Relaxed surfaces of Sc3InO6 (Ia-3)

Miller indices refer to the conventional cell with roughly a = 9.9 Å. A slab's termination, or an adsorbate's site, needn't be the most stable one. Unless it was free, the lattice is the bulk crystal's, which may come from another functional.

A (111) slab (12 In, 72 O and 36 Sc atoms), relaxed in r2SCAN:
120
Lattice="14.0309 0 0 7.0155 12.1511 0 0 0 22.6656" pbc="T T F"
O 5.301 3.013 7.5
O 8.771 3.084 7.5
O 6.974 6.054 7.5
O 7.251 0.048 7.858
O 10.274 0.009 7.944
O 1.886 3.249 7.944
O 3.431 5.848 7.858
O 14.202 6.195 7.917
O 10.364 6.256 7.858
O 8.886 8.894 7.944
O 12.295 8.906 7.917
O 15.596 9.202 7.917
In 7.015 4.05 8.195
Sc 12.246 6.863 8.314
Sc 15.995 7.174 8.314
Sc 13.852 10.265 8.314
Sc 5.609 1.209 8.421
Sc 10.18 4.253 8.421
Sc 5.258 6.69 8.421
Sc 8.791 1.293 8.518
Sc 3.74 3.892 8.518
In 14.15 4.142 8.516
Sc 8.516 6.967 8.518
In 10.543 9.977 8.516
In 17.4 10.183 8.516
Sc 11.988 0.819 8.791
Sc 1.731 1.36 8.791
O 13.702 1.931 8.797
Sc 7.328 9.973 8.791
O 19.539 10.901 8.797
O 8.852 11.471 8.797
O 12.166 4.746 9.086
O 17.869 8.163 9.086
O 12.058 11.393 9.086
O 3.737 1.758 9.223
O 10.641 2.357 9.223
O 6.669 8.036 9.223
O 6.985 2.179 9.524
O 5.41 5.012 9.524
O 8.652 4.96 9.524
O 15.654 7.052 10.319
O 12.311 7.219 10.319
O 14.127 10.031 10.319
O 8.923 0.733 10.704
O 3.188 4.057 10.704
O 14.374 4.095 10.669
O 8.934 7.361 10.704
O 10.391 9.806 10.669
O 17.328 10.401 10.669
O 12.23 0.706 10.807
O 1.512 1.206 10.807
O 7.304 10.239 10.807
Sc 12.517 5.157 11.122
Sc 17.337 8.261 11.122
Sc 12.239 10.884 11.122
Sc 13.724 2.164 11.178
Sc 19.326 10.804 11.178
Sc 9.042 11.335 11.178
In 3.508 2.025 11.333
In 10.523 2.025 11.333
In 7.015 8.101 11.333
In 14.031 8.101 11.333
Sc 7.322 1.887 11.488
Sc 4.988 4.867 11.488
Sc 15.823 5.318 11.544
Sc 8.736 5.398 11.488
Sc 10.725 7.94 11.544
Sc 15.545 11.044 11.544
O 5.504 2.844 11.858
O 8.816 3.344 11.858
O 6.727 5.963 11.858
O 12.123 3.317 11.961
O 10.734 5.801 11.997
O 17.671 6.395 11.997
O 19.127 8.84 11.961
O 10.842 12.145 11.961
O 13.688 12.106 11.997
O 13.935 6.17 12.346
O 15.751 8.982 12.346
O 12.407 9.149 12.346
O 14.061 1.872 13.142
O 8.621 11.189 13.142
O 19.41 11.241 13.142
O 10.406 1.693 13.442
O 3.279 2.293 13.442
O 7.362 8.165 13.442
O 16.004 4.808 13.58
O 10.193 8.038 13.58
O 15.896 11.456 13.58
O 7.344 2.12 13.869
Sc 5.285 2.691 13.875
Sc 9.058 3.231 13.875
O 5.179 4.731 13.869
O 8.523 5.3 13.869
Sc 6.703 6.229 13.875
Sc 3.276 0.158 14.147
Sc 12.256 2.758 14.147
In 10.662 6.019 14.149
In 17.519 6.224 14.149
Sc 5.515 9.235 14.147
In 13.912 12.059 14.149
Sc 15.438 2.842 14.245
Sc 8.773 9.512 14.245
Sc 17.882 11.949 14.245
Sc 14.21 5.937 14.352
Sc 12.067 9.027 14.352
Sc 15.815 9.338 14.352
In 0 0 14.47
O 5.13 0.801 14.721
O 10.772 4.042 14.721
O 12.466 7 14.748
O 5.145 7.308 14.721
O 15.767 7.296 14.748
O 13.86 10.007 14.748
O 13.796 4.003 14.807
O 17.698 9.946 14.807
O 10.6 10.354 14.807
O 1.715 1.037 15.165
O 12.275 0.966 15.165
O 7.057 10.148 15.165

A (111) slab with OH added as an adsorbate (1 H, 12 In, 73 O and 36 Sc atoms, net moment 1 μB), relaxed in r2SCAN with the first 62 atoms held:
122
Lattice="14.0309 0 0 7.0155 12.1511 0 0 0 22.6656" pbc="T T F"
O 5.301 3.013 6.25
O 8.771 3.084 6.25
O 6.974 6.054 6.25
O 7.251 0.048 6.608
O 3.431 5.848 6.608
O 10.364 6.256 6.608
O 10.274 0.009 6.694
O 1.886 3.249 6.694
O 14.202 6.195 6.667
O 8.886 8.894 6.694
O 12.295 8.906 6.667
O 15.596 9.202 6.667
In 7.015 4.05 6.945
Sc 12.246 6.863 7.064
Sc 15.995 7.174 7.064
Sc 13.852 10.265 7.064
Sc 5.609 1.209 7.171
Sc 10.18 4.253 7.171
Sc 5.258 6.69 7.171
Sc 8.791 1.293 7.268
Sc 3.74 3.892 7.268
In 14.15 4.142 7.266
Sc 8.516 6.967 7.268
In 10.543 9.977 7.266
In 17.4 10.183 7.266
Sc 11.988 0.819 7.541
Sc 1.731 1.36 7.541
O 13.702 1.931 7.547
Sc 7.328 9.973 7.541
O 19.539 10.901 7.547
O 8.852 11.471 7.547
O 12.166 4.746 7.836
O 17.869 8.163 7.836
O 12.058 11.393 7.836
O 3.737 1.758 7.973
O 10.641 2.357 7.973
O 6.669 8.036 7.973
O 6.985 2.179 8.274
O 5.41 5.012 8.274
O 8.652 4.96 8.274
O 15.654 7.052 9.069
O 12.311 7.219 9.069
O 14.127 10.031 9.069
O 14.374 4.095 9.419
O 10.391 9.806 9.419
O 17.328 10.401 9.419
O 8.923 0.733 9.454
O 3.188 4.057 9.454
O 8.934 7.361 9.454
O 12.23 0.706 9.557
O 1.512 1.206 9.557
O 7.304 10.239 9.557
Sc 13.724 2.164 9.928
Sc 12.517 5.157 9.872
Sc 17.337 8.261 9.872
Sc 19.326 10.804 9.928
Sc 12.239 10.884 9.872
Sc 9.042 11.335 9.928
In 3.508 2.025 10.083
In 10.523 2.025 10.083
In 7.015 8.101 10.083
In 14.031 8.101 10.083
Sc 7.316 1.888 10.239
Sc 8.732 5.397 10.232
Sc 4.977 4.874 10.267
Sc 15.813 5.317 10.257
Sc 10.725 7.94 10.29
Sc 15.545 11.044 10.291
O 5.498 2.822 10.617
O 8.821 3.34 10.618
O 6.735 5.972 10.594
O 12.126 3.305 10.705
O 10.733 5.794 10.744
O 19.122 8.832 10.706
O 10.844 12.14 10.71
O 13.695 12.103 10.752
O 17.621 6.354 10.853
O 13.887 6.223 11.081
O 15.751 8.993 11.087
O 12.402 9.156 11.098
O 8.625 11.184 11.888
O 19.414 11.241 11.888
O 14.109 1.97 11.96
O 10.428 1.688 12.194
O 3.299 2.275 12.185
O 15.756 4.735 12.2
O 7.354 8.162 12.195
O 10.191 8.035 12.328
O 15.914 11.452 12.332
O 5.244 4.712 12.535
O 7.361 2.119 12.637
Sc 5.296 2.687 12.649
Sc 9.068 3.235 12.631
O 8.535 5.29 12.637
Sc 6.693 6.224 12.62
Sc 12.256 2.697 12.835
Sc 3.299 0.124 12.891
In 10.66 6.018 12.893
Sc 5.502 9.192 12.909
In 13.932 12.049 12.901
Sc 8.755 9.506 12.996
Sc 17.895 11.928 13.003
In 3.467 5.997 13.093
Sc 14.223 6.065 13.061
Sc 12.063 9.035 13.1
Sc 15.84 9.326 13.088
In 0.024 0.021 13.196
Sc 15.692 2.882 13.205
O 5.147 0.779 13.469
O 10.828 4.037 13.457
O 12.456 7.012 13.519
O 5.123 7.257 13.474
O 15.788 7.282 13.473
O 13.877 9.988 13.49
O 13.794 4.083 13.569
O 17.707 9.941 13.571
O 10.595 10.34 13.566
O 1.763 0.985 13.943
O 12.288 0.961 13.914
O 7.045 10.154 13.901
O 2.953 4.262 14.388
H 3.195 4.24 15.317

A (111) slab with OH added as an adsorbate (1 H, 12 In, 73 O and 36 Sc atoms, net moment 1 μB), relaxed in r2SCAN with the first 62 atoms held:
122
Lattice="14.0309 0 0 7.0155 12.1511 0 0 0 22.6656" pbc="T T F"
O 5.301 3.013 6.25
O 8.771 3.084 6.25
O 6.974 6.054 6.25
O 7.251 0.048 6.608
O 3.431 5.848 6.608
O 10.364 6.256 6.608
O 10.274 0.009 6.694
O 1.886 3.249 6.694
O 14.202 6.195 6.667
O 8.886 8.894 6.694
O 12.295 8.906 6.667
O 15.596 9.202 6.667
In 7.015 4.05 6.945
Sc 12.246 6.863 7.064
Sc 15.995 7.174 7.064
Sc 13.852 10.265 7.064
Sc 5.609 1.209 7.171
Sc 10.18 4.253 7.171
Sc 5.258 6.69 7.171
Sc 8.791 1.293 7.268
Sc 3.74 3.892 7.268
In 14.15 4.142 7.266
Sc 8.516 6.967 7.268
In 10.543 9.977 7.266
In 17.4 10.183 7.266
Sc 11.988 0.819 7.541
Sc 1.731 1.36 7.541
O 13.702 1.931 7.547
Sc 7.328 9.973 7.541
O 19.539 10.901 7.547
O 8.852 11.471 7.547
O 12.166 4.746 7.836
O 17.869 8.163 7.836
O 12.058 11.393 7.836
O 3.737 1.758 7.973
O 10.641 2.357 7.973
O 6.669 8.036 7.973
O 6.985 2.179 8.274
O 5.41 5.012 8.274
O 8.652 4.96 8.274
O 15.654 7.052 9.069
O 12.311 7.219 9.069
O 14.127 10.031 9.069
O 14.374 4.095 9.419
O 10.391 9.806 9.419
O 17.328 10.401 9.419
O 8.923 0.733 9.454
O 3.188 4.057 9.454
O 8.934 7.361 9.454
O 12.23 0.706 9.557
O 1.512 1.206 9.557
O 7.304 10.239 9.557
Sc 13.724 2.164 9.928
Sc 12.517 5.157 9.872
Sc 17.337 8.261 9.872
Sc 19.326 10.804 9.928
Sc 12.239 10.884 9.872
Sc 9.042 11.335 9.928
In 3.508 2.025 10.083
In 10.523 2.025 10.083
In 7.015 8.101 10.083
In 14.031 8.101 10.083
Sc 7.326 1.878 10.267
Sc 4.978 4.867 10.267
Sc 15.82 5.322 10.283
Sc 8.741 5.406 10.267
Sc 10.73 7.94 10.282
Sc 15.542 11.039 10.283
O 5.515 2.842 10.642
O 8.814 3.355 10.642
O 6.719 5.955 10.642
O 12.122 3.313 10.72
O 10.777 5.824 10.722
O 17.629 6.422 10.723
O 19.132 8.842 10.72
O 10.839 12.147 10.719
O 13.686 12.056 10.722
O 13.93 6.176 11.096
O 15.748 8.975 11.096
O 12.415 9.15 11.096
O 14.06 1.871 11.89
O 8.621 11.189 11.89
O 19.411 11.242 11.89
O 10.382 1.691 12.214
O 3.288 2.313 12.213
O 7.376 8.146 12.214
O 15.965 4.81 12.322
O 10.213 8.071 12.322
O 15.914 11.422 12.322
O 7.393 1.942 12.428
O 5.003 4.779 12.428
O 8.651 5.429 12.43
Sc 5.439 2.768 12.713
Sc 8.916 3.325 12.712
Sc 6.694 6.06 12.712
Sc 3.311 0.188 12.888
Sc 12.215 2.776 12.888
In 10.692 6.023 12.866
In 17.5 6.248 12.867
Sc 5.522 9.19 12.888
In 13.9 12.031 12.867
Sc 15.441 2.852 12.982
Sc 8.784 9.506 12.983
Sc 17.871 11.944 12.983
Sc 14.207 5.936 13.093
Sc 12.07 9.031 13.094
Sc 15.818 9.334 13.093
In -0.001 0 13.18
O 5.151 0.845 13.481
O 10.725 4.038 13.48
O 13.768 4.005 13.548
O 12.467 7.004 13.501
O 5.172 7.269 13.481
O 15.763 7.295 13.501
O 17.71 9.92 13.548
O 13.864 10.003 13.501
O 10.617 10.376 13.548
O 1.716 1.038 13.904
O 12.272 0.969 13.904
O 7.014 4.048 13.922
O 7.056 10.145 13.904
H 7.009 4.046 14.883

A (111) slab (12 In, 72 O and 36 Sc atoms), relaxed in HSE06+D4 with the first 62 atoms held:
120
Lattice="14.0309 0 0 7.0155 12.1511 0 0 0 22.6656" pbc="T T F"
O 5.301 3.013 6.25
O 8.771 3.084 6.25
O 6.974 6.054 6.25
O 7.251 0.048 6.608
O 3.431 5.848 6.608
O 10.364 6.256 6.608
O 10.274 0.009 6.694
O 1.886 3.249 6.694
O 14.202 6.195 6.667
O 8.886 8.894 6.694
O 12.295 8.906 6.667
O 15.596 9.202 6.667
In 7.015 4.05 6.945
Sc 12.246 6.863 7.064
Sc 15.995 7.174 7.064
Sc 13.852 10.265 7.064
Sc 5.609 1.209 7.171
Sc 10.18 4.253 7.171
Sc 5.258 6.69 7.171
Sc 8.791 1.293 7.268
Sc 3.74 3.892 7.268
In 14.15 4.142 7.266
Sc 8.516 6.967 7.268
In 10.543 9.977 7.266
In 17.4 10.183 7.266
Sc 11.988 0.819 7.541
Sc 1.731 1.36 7.541
O 13.702 1.931 7.547
Sc 7.328 9.973 7.541
O 19.539 10.901 7.547
O 8.852 11.471 7.547
O 12.166 4.746 7.836
O 17.869 8.163 7.836
O 12.058 11.393 7.836
O 3.737 1.758 7.973
O 10.641 2.357 7.973
O 6.669 8.036 7.973
O 6.985 2.179 8.274
O 5.41 5.012 8.274
O 8.652 4.96 8.274
O 15.654 7.052 9.069
O 12.311 7.219 9.069
O 14.127 10.031 9.069
O 14.374 4.095 9.419
O 10.391 9.806 9.419
O 17.328 10.401 9.419
O 8.923 0.733 9.454
O 3.188 4.057 9.454
O 8.934 7.361 9.454
O 12.23 0.706 9.557
O 1.512 1.206 9.557
O 7.304 10.239 9.557
Sc 13.724 2.164 9.928
Sc 12.517 5.157 9.872
Sc 17.337 8.261 9.872
Sc 19.326 10.804 9.928
Sc 12.239 10.884 9.872
Sc 9.042 11.335 9.928
In 3.508 2.025 10.083
In 10.523 2.025 10.083
In 7.015 8.101 10.083
In 14.031 8.101 10.083
Sc 7.326 1.889 10.222
Sc 4.989 4.862 10.222
Sc 8.732 5.4 10.222
Sc 15.824 5.317 10.268
Sc 10.724 7.94 10.268
Sc 15.545 11.045 10.268
O 5.504 2.841 10.585
O 8.819 3.346 10.585
O 6.724 5.964 10.585
O 12.125 3.316 10.694
O 10.733 5.801 10.718
O 17.671 6.395 10.718
O 19.128 8.843 10.694
O 10.84 12.144 10.694
O 13.688 12.106 10.718
O 13.939 6.17 11.07
O 15.749 8.987 11.07
O 12.404 9.146 11.07
O 14.055 1.875 11.871
O 8.627 11.193 11.871
O 19.411 11.234 11.871
O 10.402 1.694 12.173
O 3.282 2.296 12.173
O 7.363 8.161 12.173
O 16.006 4.808 12.3
O 10.192 8.037 12.3
O 15.896 11.458 12.3
O 7.346 2.128 12.579
Sc 5.292 2.688 12.587
Sc 9.057 3.239 12.587
O 5.185 4.726 12.579
O 8.515 5.298 12.579
Sc 6.697 6.224 12.587
Sc 3.277 0.157 12.861
Sc 12.257 2.76 12.861
In 10.665 6.021 12.853
In 17.515 6.226 12.853
Sc 5.513 9.235 12.861
In 13.913 12.056 12.853
Sc 15.438 2.843 12.951
Sc 8.774 9.511 12.951
Sc 17.881 11.948 12.951
Sc 14.214 5.935 13.06
Sc 12.064 9.025 13.06
Sc 15.815 9.342 13.06
In 0 0 13.193
O 5.138 0.798 13.413
O 10.771 4.05 13.413
O 12.467 6.998 13.442
O 5.138 7.303 13.413
O 15.768 7.298 13.442
O 13.858 10.007 13.442
O 13.798 4.004 13.504
O 17.696 9.947 13.504
O 10.6 10.351 13.504
O 1.71 1.04 13.864
O 12.275 0.961 13.864
O 7.061 10.15 13.864

A (111) slab with OH added as an adsorbate (1 H, 12 In, 73 O and 36 Sc atoms, net moment 1 μB), relaxed in HSE06+D4 with the first 62 atoms held:
122
Lattice="14.0309 0 0 7.0155 12.1511 0 0 0 22.6656" pbc="T T F"
O 5.301 3.013 6.25
O 8.771 3.084 6.25
O 6.974 6.054 6.25
O 7.251 0.048 6.608
O 3.431 5.848 6.608
O 10.364 6.256 6.608
O 10.274 0.009 6.694
O 1.886 3.249 6.694
O 14.202 6.195 6.667
O 8.886 8.894 6.694
O 12.295 8.906 6.667
O 15.596 9.202 6.667
In 7.015 4.05 6.945
Sc 12.246 6.863 7.064
Sc 15.995 7.174 7.064
Sc 13.852 10.265 7.064
Sc 5.609 1.209 7.171
Sc 10.18 4.253 7.171
Sc 5.258 6.69 7.171
Sc 8.791 1.293 7.268
Sc 3.74 3.892 7.268
In 14.15 4.142 7.266
Sc 8.516 6.967 7.268
In 10.543 9.977 7.266
In 17.4 10.183 7.266
Sc 11.988 0.819 7.541
Sc 1.731 1.36 7.541
O 13.702 1.931 7.547
Sc 7.328 9.973 7.541
O 19.539 10.901 7.547
O 8.852 11.471 7.547
O 12.166 4.746 7.836
O 17.869 8.163 7.836
O 12.058 11.393 7.836
O 3.737 1.758 7.973
O 10.641 2.357 7.973
O 6.669 8.036 7.973
O 6.985 2.179 8.274
O 5.41 5.012 8.274
O 8.652 4.96 8.274
O 15.654 7.052 9.069
O 12.311 7.219 9.069
O 14.127 10.031 9.069
O 14.374 4.095 9.419
O 10.391 9.806 9.419
O 17.328 10.401 9.419
O 8.923 0.733 9.454
O 3.188 4.057 9.454
O 8.934 7.361 9.454
O 12.23 0.706 9.557
O 1.512 1.206 9.557
O 7.304 10.239 9.557
Sc 13.724 2.164 9.928
Sc 12.517 5.157 9.872
Sc 17.337 8.261 9.872
Sc 19.326 10.804 9.928
Sc 12.239 10.884 9.872
Sc 9.042 11.335 9.928
In 3.508 2.025 10.083
In 10.523 2.025 10.083
In 7.015 8.101 10.083
In 14.031 8.101 10.083
Sc 7.323 1.874 10.248
Sc 4.99 4.859 10.215
Sc 8.734 5.395 10.221
Sc 15.554 11.039 10.244
Sc 15.823 5.319 10.265
Sc 10.725 7.94 10.265
O 5.49 2.844 10.571
O 8.839 3.355 10.591
O 6.724 5.971 10.594
O 12.129 3.32 10.694
O 10.733 5.809 10.724
O 17.678 6.397 10.717
O 5.108 8.849 10.688
O 10.847 12.144 10.691
O 13.749 12.085 10.823
O 13.935 6.161 11.074
O 15.728 8.909 11.057
O 12.394 9.14 11.062
O 14.057 1.88 11.868
O 8.623 11.194 11.866
O 19.289 11.215 11.946
O 10.404 1.729 12.165
O 3.289 2.291 12.177
O 7.358 8.184 12.176
O 16.096 11.248 12.176
O 16.01 4.81 12.299
O 10.187 8.055 12.303
O 7.332 2.194 12.499
Sc 5.303 2.68 12.583
Sc 9.052 3.258 12.606
O 5.186 4.741 12.598
O 8.508 5.316 12.596
Sc 6.687 6.227 12.592
In 17.518 6.226 12.846
Sc 5.589 9.256 12.796
Sc 3.32 0.17 12.871
Sc 12.274 2.802 12.857
In 10.666 6.043 12.855
In 7.103 0 13.037
Sc 15.452 2.83 12.955
Sc 12.058 9.049 13.048
Sc 15.673 9.287 13.017
Sc 8.791 9.535 12.962
Sc 10.699 0.01 13.15
Sc 14.211 5.928 13.06
In 13.995 0.012 13.166
O 5.193 0.805 13.417
O 10.78 4.078 13.415
O 12.476 7.02 13.437
O 5.119 7.353 13.4
O 13.85 10.026 13.417
O 13.812 4.007 13.514
O 15.761 7.284 13.467
O 10.599 10.364 13.521
O 17.628 9.887 13.572
O 1.709 1.027 13.849
O 12.292 1.035 13.892
O 7.064 10.165 13.866
O 8.853 0.404 14.338
H 8.752 0.663 15.254
